Relaxed structures: amorphous Al0.6Y0.4O0.91N0.39 on 4H-SiC

The learned potential PET-MAD made the insulator by melting and quenching. DFT then relaxed each cell, the stacks only partly.

A periodic stack with two interfaces, and hydrogen caps where the channel is cut (Al29C120H24N22O51Si120Y19), relaxed in r2SCAN:
385
Lattice="9.2284 5.328 0 -9.2284 5.328 0 0 0 45.9482" pbc="T T T"
Si -0.007 0.023 0.021
Si -1.485 2.709 0.032
Si 1.531 2.685 0.003
Si -6.177 5.362 0.048
Si 6.174 5.348 0.062
C -3.04 1.805 0.626
C 3.07 1.803 0.636
C -4.611 4.459 0.604
C -1.532 4.487 0.601
C 1.545 4.469 0.567
C 7.698 4.456 0.638
C -3.068 7.12 0.603
C 0.019 7.126 0.586
C 3.101 7.126 0.577
C 0.02 1.794 0.652
C -7.692 4.452 0.653
C 4.634 4.461 0.66
Si -3.07 1.782 2.519
Si 0.006 1.778 2.525
Si 3.073 1.782 2.518
Si -4.612 4.443 2.51
Si 1.537 4.445 2.488
Si 4.616 4.44 2.525
Si -1.536 4.454 2.497
Si -3.074 7.104 2.498
Si 0.003 7.103 2.489
Si 3.08 7.107 2.499
Si -1.536 9.767 2.519
Si 1.536 9.768 2.526
C -1.538 0.888 3.142
C 1.538 0.888 3.142
C -6.152 3.552 3.142
C -3.076 3.552 3.142
C 0 3.552 3.142
C 3.076 3.552 3.142
C 6.152 3.552 3.142
C -4.614 6.216 3.142
C -1.538 6.216 3.142
C 1.538 6.216 3.142
C 4.614 6.216 3.142
C 0 8.88 3.142
Si -1.538 0.888 5.036
Si 1.538 0.888 5.036
Si -6.152 3.552 5.036
Si -3.076 3.552 5.036
Si 0 3.552 5.036
Si 3.076 3.552 5.036
Si 6.152 3.552 5.036
Si -4.614 6.216 5.036
Si -1.538 6.216 5.036
Si 1.538 6.216 5.036
Si 4.614 6.216 5.036
Si 0 8.88 5.036
C -3.076 1.776 5.666
C 0 1.776 5.666
C 3.076 1.776 5.666
C -7.69 4.44 5.666
C -4.614 4.44 5.666
C -1.538 4.44 5.666
C 1.538 4.44 5.666
C 4.614 4.44 5.666
C 7.69 4.44 5.666
C -3.076 7.104 5.666
C 0 7.104 5.666
C 3.076 7.104 5.666
Si -3.076 1.776 7.554
Si 0 1.776 7.554
Si 3.076 1.776 7.554
Si -7.69 4.44 7.554
Si -4.614 4.44 7.554
Si -1.538 4.44 7.554
Si 1.538 4.44 7.554
Si 4.614 4.44 7.554
Si 7.69 4.44 7.554
Si -3.076 7.104 7.554
Si 0 7.104 7.554
Si 3.076 7.104 7.554
C 0 0 8.178
C -4.614 2.664 8.178
C -1.538 2.664 8.178
C 1.538 2.664 8.178
C 4.614 2.664 8.178
C -6.152 5.328 8.178
C -3.076 5.328 8.178
C 0 5.328 8.178
C 3.076 5.328 8.178
C 6.152 5.328 8.178
C -1.538 7.992 8.178
C 1.538 7.992 8.178
Si 0 0 10.071
Si -4.614 2.664 10.071
Si -1.538 2.664 10.071
Si 1.538 2.664 10.071
Si 4.614 2.664 10.071
Si -6.152 5.328 10.071
Si -3.076 5.328 10.071
Si 0 5.328 10.071
Si 3.076 5.328 10.071
Si 6.152 5.328 10.071
Si -1.538 7.992 10.071
Si 1.538 7.992 10.071
C -3.076 1.776 10.702
C 0 1.776 10.702
C 3.076 1.776 10.702
C -7.69 4.44 10.702
C -4.614 4.44 10.702
C -1.538 4.44 10.702
C 1.538 4.44 10.702
C 4.614 4.44 10.702
C 7.69 4.44 10.702
C -3.076 7.104 10.702
C 0 7.104 10.702
C 3.076 7.104 10.702
H -3.076 1.776 11.772
H 0 1.776 11.772
H 3.076 1.776 11.772
H -7.69 4.44 11.772
H -4.614 4.44 11.772
H -1.538 4.44 11.772
H 1.538 4.44 11.772
H 4.614 4.44 11.772
H 7.69 4.44 11.772
H -3.076 7.104 11.772
H 0 7.104 11.772
H 3.076 7.104 11.772
H -3.076 1.776 15.632
H 0 1.776 15.632
H 3.076 1.776 15.632
H -7.69 4.44 15.632
H -4.614 4.44 15.632
H -1.538 4.44 15.632
H 1.538 4.44 15.632
H 4.614 4.44 15.632
H 7.69 4.44 15.632
H -3.076 7.104 15.632
H 0 7.104 15.632
H 3.076 7.104 15.632
C -3.076 1.776 16.702
C 0 1.776 16.702
C 3.076 1.776 16.702
C -7.69 4.44 16.702
C -4.614 4.44 16.702
C -1.538 4.44 16.702
C 1.538 4.44 16.702
C 4.614 4.44 16.702
C 7.69 4.44 16.702
C -3.076 7.104 16.702
C 0 7.104 16.702
C 3.076 7.104 16.702
Si 0 0 17.333
Si -4.614 2.664 17.333
Si -1.538 2.664 17.333
Si 1.538 2.664 17.333
Si 4.614 2.664 17.333
Si -6.152 5.328 17.333
Si -3.076 5.328 17.333
Si 0 5.328 17.333
Si 3.076 5.328 17.333
Si 6.152 5.328 17.333
Si -1.538 7.992 17.333
Si 1.538 7.992 17.333
C 0 0 19.227
C -4.614 2.664 19.227
C -1.538 2.664 19.227
C 1.538 2.664 19.227
C 4.614 2.664 19.227
C -6.152 5.328 19.227
C -3.076 5.328 19.227
C 0 5.328 19.227
C 3.076 5.328 19.227
C 6.152 5.328 19.227
C -1.538 7.992 19.227
C 1.538 7.992 19.227
Si -3.076 1.776 19.85
Si 0 1.776 19.85
Si 3.076 1.776 19.85
Si -7.69 4.44 19.85
Si -4.614 4.44 19.85
Si -1.538 4.44 19.85
Si 1.538 4.44 19.85
Si 4.614 4.44 19.85
Si 7.69 4.44 19.85
Si -3.076 7.104 19.85
Si 0 7.104 19.85
Si 3.076 7.104 19.85
C -3.076 1.776 21.738
C 0 1.776 21.738
C 3.076 1.776 21.738
C -7.69 4.44 21.738
C -4.614 4.44 21.738
C -1.538 4.44 21.738
C 1.538 4.44 21.738
C 4.614 4.44 21.738
C 7.69 4.44 21.738
C -3.076 7.104 21.738
C 0 7.104 21.738
C 3.076 7.104 21.738
Si -1.538 0.888 22.369
Si 1.538 0.888 22.369
Si -6.152 3.552 22.369
Si -3.076 3.552 22.369
Si 0 3.552 22.369
Si 3.076 3.552 22.369
Si 6.152 3.552 22.369
Si -4.614 6.216 22.369
Si -1.538 6.216 22.369
Si 1.538 6.216 22.369
Si 4.614 6.216 22.369
Si 0 8.88 22.369
C -1.538 0.888 24.262
C 1.538 0.888 24.262
C -6.152 3.552 24.262
C -3.076 3.552 24.262
C 0 3.552 24.262
C 3.076 3.552 24.262
C 6.152 3.552 24.262
C -4.614 6.216 24.262
C -1.538 6.216 24.262
C 1.538 6.216 24.262
C 4.614 6.216 24.262
C 0 8.88 24.262
Si -3.068 1.776 24.912
Si -0.003 1.767 24.9
Si 3.07 1.775 24.867
Si -4.62 4.434 24.895
Si -1.532 4.439 24.903
Si 1.539 4.435 24.879
Si 4.619 4.428 24.892
Si 7.68 4.437 24.902
Si -3.087 7.105 24.91
Si -0.006 7.101 24.904
Si 3.076 7.112 24.898
Si 1.527 9.758 24.873
C 3.039 1.758 26.736
C 1.497 9.743 26.737
C 0.003 1.747 26.815
C -3.059 1.776 26.808
C -4.642 4.429 26.796
C -1.519 4.433 26.822
C 1.544 4.417 26.777
C 4.607 4.4 26.786
C 7.645 4.423 26.778
C -3.132 7.088 26.82
C -0.029 7.091 26.795
C 3.067 7.112 26.79
Si -6.223 5.315 27.327
Si 3.101 5.319 27.324
Si 1.543 2.632 27.383
Si -3.091 5.312 27.375
Si 0.034 5.337 27.402
Si 6.121 5.315 27.438
Si 1.494 7.999 27.427
Si -0.042 10.601 27.396
Si -1.499 2.643 27.479
Si 4.526 2.624 27.45
Si -1.6 7.977 27.489
Si 4.625 7.977 27.462
O -6.452 5.395 28.947
O -3.075 5.188 29.038
O 3.15 5.424 28.973
O -0.125 10.44 29.031
O 4.241 2.458 29.088
O 1.554 2.627 29.099
O 0.367 5.234 29.118
O 5.955 5.409 29.07
N -4.473 2.649 29.201
N -1.361 2.764 29.25
N -1.656 7.979 29.167
N 1.4 7.997 29.165
Al -2.955 3.555 29.782
Al 1.79 6.297 29.805
Al 0.204 3.578 29.892
Al -0.187 8.769 29.88
Al 4.531 6.231 30.087
Al -6.452 6.799 30.056
Y -6.089 3.739 30.449
Y -3.275 7.008 30.355
Y 7.686 5.955 30.624
O -5.197 5.991 31.09
N 2.936 6.674 31.142
O 1.5 1.127 31.451
O -3.035 3.832 31.494
O 5.686 6.17 31.451
O 0.538 3.847 31.576
N -0.428 9.381 31.631
O -1.904 6.43 31.929
O -1.13 1.731 32.536
Al -8.204 4.791 32.534
Al -2.23 4.913 32.647
N 2.598 9.132 32.686
Al 0.754 2.151 32.776
Al 2.566 7.236 32.817
Y -3.498 2.238 33.132
O -4.059 7.789 33.089
Al 0.738 4.718 33.202
Y -1.818 8.224 33.234
Y -5.247 5.722 33.342
O -0.954 4.498 33.725
O 1.271 6.347 33.685
N 1.667 3.315 33.945
O -3.438 4.562 33.944
O 3.907 6.654 33.924
N 0.658 0.565 34.001
Al -1.157 0.861 34.149
Y 4.193 3.927 34.403
N 6.877 4.802 34.657
N -2.211 2.17 35.094
O -1.233 7.179 35.062
Al -2.001 4.049 35.297
O -6.001 5.888 35.383
Al -7.763 5.924 35.674
Al 1.282 3.551 35.816
Y 2.718 6.721 35.79
Al 6.389 6.08 36.067
N 2.769 4.587 36.196
Al -0.311 6.189 36.161
N -0.367 4.403 36.315
N 5.162 3.074 36.385
Y -1.862 8.734 36.479
O 0.561 10 36.641
O 4.77 6.252 36.787
N 1.175 1.997 36.856
N -2.95 4.766 36.953
Y -4.675 6.379 37.028
O 3.025 8.54 36.991
Al 4.237 4.449 37.289
N 0.567 7.143 37.404
O 7.05 5.251 37.52
Al 1.397 8.781 37.608
Y -4.123 3.052 37.8
Al -1.391 4.09 37.9
Y -0.351 0.764 38.312
O -1.926 2.436 38.296
Al 1.916 2.607 38.393
O -5.863 6.989 38.848
O 1.986 4.264 38.961
O 4.598 4.365 38.977
O 1.144 9.424 39.255
O -5.119 3.957 39.448
O -0.697 4.617 39.467
Y 0.995 6.107 39.539
O 0.832 2.019 39.744
Y 6.048 5.46 40.005
O 8.071 4.879 40.289
Y -6.448 5.471 40.445
Al 0.095 3.433 40.593
Y 3.346 3.692 40.717
Al 0.128 9.126 40.748
O 2.748 7.085 40.843
Al 4.143 8.198 40.84
O -3.537 2.098 40.947
O -0.184 7.423 41.267
N 1.25 4.435 41.707
N 4.95 4.79 41.819
O -6.094 7.116 41.842
O 1.253 9.852 41.889
O -0.865 2.86 41.967
O -5.081 4.218 41.984
Y 1.918 6.29 42.763
Y -2.578 1.71 42.879
Y -1.539 6.515 42.921
Al 0.194 3.631 43.25
Al 3.074 1.854 43.565
Al 4.775 4.438 43.551
Al -7.811 4.509 43.603
Al -4.711 4.463 43.634
N -0.013 5.347 44.083
O 1.522 2.656 44.243
N 4.485 2.771 44.238
O -3.214 5.322 44.21
N -6.227 5.385 44.237
O -4.398 2.806 44.266
O -9.165 5.304 44.349
O 3.293 5.367 44.285
O -1.538 7.995 44.302
O 1.599 8.157 44.263
O -1.309 2.756 44.364
O 6.095 5.376 44.365
Si 0.001 5.368 45.82
Si -4.562 2.675 45.934
Si 4.618 2.692 45.922
Si 3.118 5.338 45.939
Si -3.073 5.358 45.915
Si -1.529 8.021 45.924
Si 1.55 8.022 45.938

A periodic stack with two interfaces, and hydrogen caps where the channel is cut (Al29C120H24N22O51Si120Y19), relaxed in r2SCAN:
385
Lattice="9.2284 5.328 0 -9.2284 5.328 0 0 0 45.8354" pbc="T T T"
Si -1.555 2.657 0
Si 3.056 5.314 0.034
Si 1.502 8.012 0
Si 1.561 2.651 0.12
Si 6.093 5.321 0.065
Si -1.533 8.001 0.091
C -1.562 4.446 0.547
C -4.627 4.464 0.53
C -0.016 1.792 0.637
C -7.715 4.468 0.616
C 7.666 4.466 0.634
C -6.131 7.094 0.645
C -3.076 7.106 0.62
C 3.057 7.108 0.616
C 6.118 7.116 0.598
C 1.526 4.444 0.656
C 4.586 4.44 0.656
C -0.012 7.103 0.651
Si -3.086 1.782 2.51
Si -0.003 1.776 2.525
Si -7.695 4.448 2.503
Si -4.614 4.446 2.471
Si -1.544 4.443 2.477
Si 1.535 4.445 2.527
Si 4.608 4.437 2.531
Si 7.688 4.445 2.525
Si -6.142 7.097 2.518
Si -3.077 7.097 2.507
Si -0.001 7.098 2.52
Si 3.072 7.104 2.511
C -1.538 0.888 3.142
C 1.538 0.888 3.142
C -6.152 3.552 3.142
C -3.076 3.552 3.142
C 0 3.552 3.142
C 3.076 3.552 3.142
C 6.152 3.552 3.142
C -4.614 6.216 3.142
C -1.538 6.216 3.142
C 1.538 6.216 3.142
C 4.614 6.216 3.142
C 0 8.88 3.142
Si -1.538 0.888 5.036
Si 1.538 0.888 5.036
Si -6.152 3.552 5.036
Si -3.076 3.552 5.036
Si 0 3.552 5.036
Si 3.076 3.552 5.036
Si 6.152 3.552 5.036
Si -4.614 6.216 5.036
Si -1.538 6.216 5.036
Si 1.538 6.216 5.036
Si 4.614 6.216 5.036
Si 0 8.88 5.036
C -3.076 1.776 5.666
C 0 1.776 5.666
C 3.076 1.776 5.666
C -7.69 4.44 5.666
C -4.614 4.44 5.666
C -1.538 4.44 5.666
C 1.538 4.44 5.666
C 4.614 4.44 5.666
C 7.69 4.44 5.666
C -3.076 7.104 5.666
C 0 7.104 5.666
C 3.076 7.104 5.666
Si -3.076 1.776 7.554
Si 0 1.776 7.554
Si 3.076 1.776 7.554
Si -7.69 4.44 7.554
Si -4.614 4.44 7.554
Si -1.538 4.44 7.554
Si 1.538 4.44 7.554
Si 4.614 4.44 7.554
Si 7.69 4.44 7.554
Si -3.076 7.104 7.554
Si 0 7.104 7.554
Si 3.076 7.104 7.554
C 0 0 8.178
C -4.614 2.664 8.178
C -1.538 2.664 8.178
C 1.538 2.664 8.178
C 4.614 2.664 8.178
C -6.152 5.328 8.178
C -3.076 5.328 8.178
C 0 5.328 8.178
C 3.076 5.328 8.178
C 6.152 5.328 8.178
C -1.538 7.992 8.178
C 1.538 7.992 8.178
Si 0 0 10.071
Si -4.614 2.664 10.071
Si -1.538 2.664 10.071
Si 1.538 2.664 10.071
Si 4.614 2.664 10.071
Si -6.152 5.328 10.071
Si -3.076 5.328 10.071
Si 0 5.328 10.071
Si 3.076 5.328 10.071
Si 6.152 5.328 10.071
Si -1.538 7.992 10.071
Si 1.538 7.992 10.071
C -3.076 1.776 10.702
C 0 1.776 10.702
C 3.076 1.776 10.702
C -7.69 4.44 10.702
C -4.614 4.44 10.702
C -1.538 4.44 10.702
C 1.538 4.44 10.702
C 4.614 4.44 10.702
C 7.69 4.44 10.702
C -3.076 7.104 10.702
C 0 7.104 10.702
C 3.076 7.104 10.702
H -3.076 1.776 11.772
H 0 1.776 11.772
H 3.076 1.776 11.772
H -7.69 4.44 11.772
H -4.614 4.44 11.772
H -1.538 4.44 11.772
H 1.538 4.44 11.772
H 4.614 4.44 11.772
H 7.69 4.44 11.772
H -3.076 7.104 11.772
H 0 7.104 11.772
H 3.076 7.104 11.772
H -3.076 1.776 15.632
H 0 1.776 15.632
H 3.076 1.776 15.632
H -7.69 4.44 15.632
H -4.614 4.44 15.632
H -1.538 4.44 15.632
H 1.538 4.44 15.632
H 4.614 4.44 15.632
H 7.69 4.44 15.632
H -3.076 7.104 15.632
H 0 7.104 15.632
H 3.076 7.104 15.632
C -3.076 1.776 16.702
C 0 1.776 16.702
C 3.076 1.776 16.702
C -7.69 4.44 16.702
C -4.614 4.44 16.702
C -1.538 4.44 16.702
C 1.538 4.44 16.702
C 4.614 4.44 16.702
C 7.69 4.44 16.702
C -3.076 7.104 16.702
C 0 7.104 16.702
C 3.076 7.104 16.702
Si 0 0 17.333
Si -4.614 2.664 17.333
Si -1.538 2.664 17.333
Si 1.538 2.664 17.333
Si 4.614 2.664 17.333
Si -6.152 5.328 17.333
Si -3.076 5.328 17.333
Si 0 5.328 17.333
Si 3.076 5.328 17.333
Si 6.152 5.328 17.333
Si -1.538 7.992 17.333
Si 1.538 7.992 17.333
C 0 0 19.227
C -4.614 2.664 19.227
C -1.538 2.664 19.227
C 1.538 2.664 19.227
C 4.614 2.664 19.227
C -6.152 5.328 19.227
C -3.076 5.328 19.227
C 0 5.328 19.227
C 3.076 5.328 19.227
C 6.152 5.328 19.227
C -1.538 7.992 19.227
C 1.538 7.992 19.227
Si -3.076 1.776 19.85
Si 0 1.776 19.85
Si 3.076 1.776 19.85
Si -7.69 4.44 19.85
Si -4.614 4.44 19.85
Si -1.538 4.44 19.85
Si 1.538 4.44 19.85
Si 4.614 4.44 19.85
Si 7.69 4.44 19.85
Si -3.076 7.104 19.85
Si 0 7.104 19.85
Si 3.076 7.104 19.85
C -3.076 1.776 21.738
C 0 1.776 21.738
C 3.076 1.776 21.738
C -7.69 4.44 21.738
C -4.614 4.44 21.738
C -1.538 4.44 21.738
C 1.538 4.44 21.738
C 4.614 4.44 21.738
C 7.69 4.44 21.738
C -3.076 7.104 21.738
C 0 7.104 21.738
C 3.076 7.104 21.738
Si -1.538 0.888 22.369
Si 1.538 0.888 22.369
Si -6.152 3.552 22.369
Si -3.076 3.552 22.369
Si 0 3.552 22.369
Si 3.076 3.552 22.369
Si 6.152 3.552 22.369
Si -4.614 6.216 22.369
Si -1.538 6.216 22.369
Si 1.538 6.216 22.369
Si 4.614 6.216 22.369
Si 0 8.88 22.369
C -1.538 0.888 24.262
C 1.538 0.888 24.262
C -6.152 3.552 24.262
C -3.076 3.552 24.262
C 0 3.552 24.262
C 3.076 3.552 24.262
C 6.152 3.552 24.262
C -4.614 6.216 24.262
C -1.538 6.216 24.262
C 1.538 6.216 24.262
C 4.614 6.216 24.262
C 0 8.88 24.262
Si -3.072 1.775 24.853
Si 0.008 1.769 24.913
Si -7.681 4.446 24.947
Si -4.63 4.445 24.886
Si -1.528 4.436 24.853
Si 1.542 4.433 24.903
Si 4.615 4.434 24.888
Si -6.154 7.095 24.948
Si -3.07 7.109 24.894
Si -0.004 7.107 24.897
Si 3.072 7.102 24.851
Si -1.527 9.756 24.91
C -1.511 4.43 26.703
C 3.073 7.093 26.71
C 6.157 7.099 26.724
C 0.021 1.752 26.803
C -4.624 4.432 26.781
C 1.558 4.434 26.797
C 4.634 4.432 26.782
C -3.056 7.099 26.792
C 0.002 7.104 26.789
C -1.517 9.73 26.814
C -7.657 4.431 26.89
C -6.135 7.087 26.883
Si -1.522 2.66 27.328
Si -3.049 5.306 27.259
Si 6.184 5.325 27.328
Si 4.595 7.963 27.259
Si 0.009 5.332 27.381
Si 3.094 5.335 27.367
Si -4.588 7.987 27.448
Si 1.551 7.952 27.389
Si 1.556 2.674 27.519
Si -1.519 7.955 27.504
Si 0.005 10.619 27.517
Si -6.104 5.319 27.661
O -3.057 5.146 28.893
O -0.068 5.255 29.002
O 3.23 5.53 28.988
O 6.296 5.458 28.98
O 1.657 7.724 29.022
O 4.58 7.953 28.963
N -1.621 2.704 29.092
O -4.422 8.07 29.076
N 1.399 2.666 29.248
O -1.491 7.827 29.174
N 9.185 5.323 29.264
N -6.114 5.394 29.439
Al -3.208 3.52 29.557
Al -0.074 3.683 29.746
Al -1.576 0.943 29.84
Al 1.485 0.91 29.848
Al 3.161 7.144 29.895
Y 4.869 4.59 30.371
Y -3.131 6.758 30.437
Y 0.212 8.165 30.743
O -3.717 4.037 31.118
Al -5.536 4.6 31.116
O 2.666 8.471 31.172
O 3.885 6.238 31.286
O 1.058 1.132 31.609
N -0.183 3.839 31.554
N 7.221 6.484 31.599
O -3.496 8.492 31.654
Al 1.231 2.843 32.038
O -1.648 6.488 32.135
O 0.975 6.584 32.279
Al -0.512 0.493 32.39
O -0.497 9.403 32.457
Y -2.36 3.105 32.635
Al -0.273 5.378 32.58
N -5.378 5.363 32.767
Y 2.958 7.128 32.937
Y -2.289 8.214 33.426
N 2.121 3.021 33.626
Al -5.778 6.876 33.693
O -4.215 2.722 33.873
O -0.395 1.308 33.999
N -0.616 4.472 34.216
Al -5.285 4.34 34.405
N -4.41 7.975 34.45
Al 0.378 2.92 34.626
Al 3.451 3.867 34.792
O 3.498 5.718 34.844
O 2.528 8.505 34.86
O -6.373 5.903 35.106
O -0.962 8.226 35.351
Y -8.398 5.175 35.547
Y 5.775 6.433 35.451
O -4.228 4.671 35.831
Y -0.696 6.041 35.817
Al 2.838 7.117 35.933
N 0.572 2.264 36.331
O -2.334 2.688 36.47
O 3.213 3.419 36.519
Y -4.5 6.757 36.506
O 1.401 6.524 36.697
O 5.928 4.769 36.783
O 4.321 7.436 36.81
Al -3.802 3.523 37.065
O -2.388 6.538 37.09
Al 2.075 2.321 37.312
Al -0.813 2.898 37.371
O 0.061 10.248 37.498
Y -1.676 8.766 37.579
O -0.306 4.663 37.801
O -6.302 6.135 37.84
Y 4.316 4.41 38.251
Al 0.826 6.032 38.278
O -3.436 4.028 38.684
O -0.372 7.2 38.927
N -0.903 2.141 39.026
O 2.342 2.893 39.001
N -3.902 7.909 38.974
Al -0.208 0.427 39.078
Y -2.433 5.965 39.263
O 7.739 4.606 39.524
Al -6.454 6.505 39.599
N 1.856 5.588 39.673
O 4.701 6.1 39.652
Y 0.552 3.626 39.996
Y -2.919 2.134 40.056
O 1.163 0.678 40.233
Al 3.358 5.77 40.708
Al -4.367 7.945 40.836
O -0.883 5.247 40.863
Y 0.492 6.959 41.005
N -5.505 6.448 41.209
Al -1.729 9.474 41.182
O -3.199 3.564 41.639
O 4.083 4.301 41.598
N -2.724 7.976 41.669
O 7.195 5.853 41.787
O 2.79 7.027 41.803
O -0.111 8.945 41.804
O 0.962 3.352 42.092
Y 1.678 1.214 42.583
Y -4.73 4.663 42.67
Y -1.44 4.298 42.8
Al 4.561 4.406 43.357
Al -2.933 7.363 43.391
Al 7.481 6.127 43.468
Al 2.89 7.098 43.545
Al 0.026 8.918 43.539
Al 1.517 4.252 43.557
N -3.046 5.533 43.935
N 4.793 2.795 44.111
N 0.109 5.236 44.068
N 3.06 5.282 44.079
O -6.28 5.424 44.112
N 9.08 5.365 44.06
N 1.472 8.032 44.132
O 4.357 7.996 44.123
O -1.626 2.45 44.159
O 6.006 5.359 44.19
O -1.452 8.059 44.243
O 1.675 2.663 44.324
Si -3.081 5.371 45.691
Si -0.019 0.038 45.809
Si 4.623 2.672 45.794
Si 0.001 5.341 45.753
Si -6.196 5.352 45.767
Si 4.567 8.013 45.789
